Relaxed structures from a DFT study of the aqueous cleavage of the Sb-O bond of Sb(OH)2-OSb(OH)2 (a cluster model of the native oxide of a III-V compound of Sb) by HF2⁻; 3 further explicit waters

They can include metastable forms and fragments. Learned potentials proposed many of the starting structures.

The reactants' complex (2 F, 11 H, 8 O and 2 Sb atoms, charge -1, singlet), relaxed in B3LYP-D4 in a continuum of water:
23
pbc="F F F"
O -0.823 -0.033 3.565
Sb -0.507 -1.539 2.27
O 1.372 -1.003 1.759
O -1.397 -0.66 0.7
Sb -2.115 1.188 0.373
O -0.888 2.084 1.703
O -1.021 1.55 -1.275
F 1.744 1.651 1.176
F 1.696 1.329 -1.085
O -1.632 -0.296 -3.266
O 1.901 -1.443 -0.934
O -0.73 -2.237 -1.454
H -0.839 0.824 3.078
H 1.488 -0.03 1.655
H 0.068 1.971 1.485
H -0.047 1.434 -1.174
H 1.753 1.505 0.031
H -1.332 -1.077 -2.747
H -1.463 0.441 -2.635
H 1.88 -0.494 -1.172
H 1.751 -1.417 0.041
H 0.234 -2.043 -1.392
H -1.091 -1.708 -0.703

The products' complex (2 F, 11 H, 8 O and 2 Sb atoms, charge -1, singlet), relaxed in B3LYP-D4 in a continuum of water:
23
pbc="F F F"
O 0.315 1.538 -1.195
Sb 1.016 2.72 0.282
O 0.564 1.446 1.796
O 2.898 2.069 0.244
Sb 1.706 -2.102 0.005
O 1.537 -0.872 -1.613
O 0.264 -1.202 1.087
F 0.075 -3.18 -0.878
F 3.017 -0.542 0.658
O -1.841 -1.919 -2.296
O -2.238 1.604 1.997
O -1.799 0.046 -0.247
H 0.82 0.687 -1.301
H -0.388 1.548 2.033
H 0.935 -1.268 -2.265
H 0.521 -0.288 1.375
H 2.951 1.088 0.386
H -1.964 -1.167 -1.678
H -1.151 -2.451 -1.84
H -2.23 1.024 1.196
H -2.665 1.075 2.687
H -1.174 0.687 -0.666
H -1.167 -0.543 0.235

An intermediate (2 F, 11 H, 8 O and 2 Sb atoms, charge -1, singlet), relaxed in B3LYP-D4 in a continuum of water:
23
pbc="F F F"
O -1.922 -1.957 -0.097
Sb -1.999 -0.76 -1.704
O -2.627 0.918 -0.854
O 0.004 -0.354 -1.475
Sb 1.901 -1.579 -0.898
O 1.67 -0.528 0.845
O 0.645 -3.068 -0.426
F 3.324 -2.692 0.145
F -1.579 1.725 1.355
O 0.807 2.172 -1.933
O -0.84 -0.68 2.021
O 0.927 2.152 0.756
H -1.585 -1.482 0.717
H -2.189 1.195 0.009
H 2.385 -0.76 1.462
H -0.288 -2.766 -0.327
H 0.083 2.744 -2.228
H 0.856 2.298 -0.944
H 0.262 0.573 -1.745
H -1.153 0.249 1.843
H 0.078 -0.683 1.664
H 1.274 1.232 0.81
H -0.034 2.052 1.004

An intermediate (2 F, 11 H, 8 O and 2 Sb atoms, charge -1, singlet), relaxed in B3LYP-D4 in a continuum of water:
23
pbc="F F F"
O 0.439 -2.524 0.02
Sb 1.559 -1.285 1.144
O 2.447 -0.325 -0.375
O 0.094 0.106 1.324
Sb -1.312 0.784 -0.005
O -1.141 -0.745 -1.311
O -2.726 -0.443 0.878
F 0.714 1.556 -1.186
F 0.67 1.836 2.895
O 1.533 3.363 0.629
O 0.352 0.325 -3.462
O -1.891 -2.973 1.57
H -0.13 -1.979 -0.583
H 1.844 0.371 -0.738
H -0.662 -0.469 -2.125
H -3.204 0.038 1.573
H 0.415 1.077 2.241
H 1.249 2.718 -0.059
H 1.281 2.937 1.469
H 0.615 0.892 -2.694
H 1.135 -0.211 -3.659
H -1.04 -2.977 1.083
H -2.243 -2.072 1.373

An intermediate (2 F, 11 H, 8 O and 2 Sb atoms, charge -1, singlet), relaxed in B3LYP-D4 in a continuum of water:
23
pbc="F F F"
O 1.725 -1.119 -0.691
Sb 2.758 -0.075 0.693
O 2.499 -1.344 2.207
O 1.114 0.969 1.272
Sb -1.185 -0.089 1.816
O -0.144 -1.584 2.847
O -0.789 -1.316 0.259
F -2.961 -1.12 2.067
F -2.227 1.224 0.063
O 0.745 0.575 -2.576
O -0.019 2.509 -0.691
O -1.938 -0.203 -2.122
H 0.808 -1.29 -0.334
H 1.535 -1.464 2.433
H -0.165 -1.391 3.799
H -1.25 -1.032 -0.56
H 0.279 1.957 -1.446
H 1.271 0.613 -3.388
H 1.207 -0.061 -1.97
H -0.892 2.115 -0.438
H 0.828 1.62 0.576
H -2.152 0.432 -1.393
H -1.047 0.073 -2.426
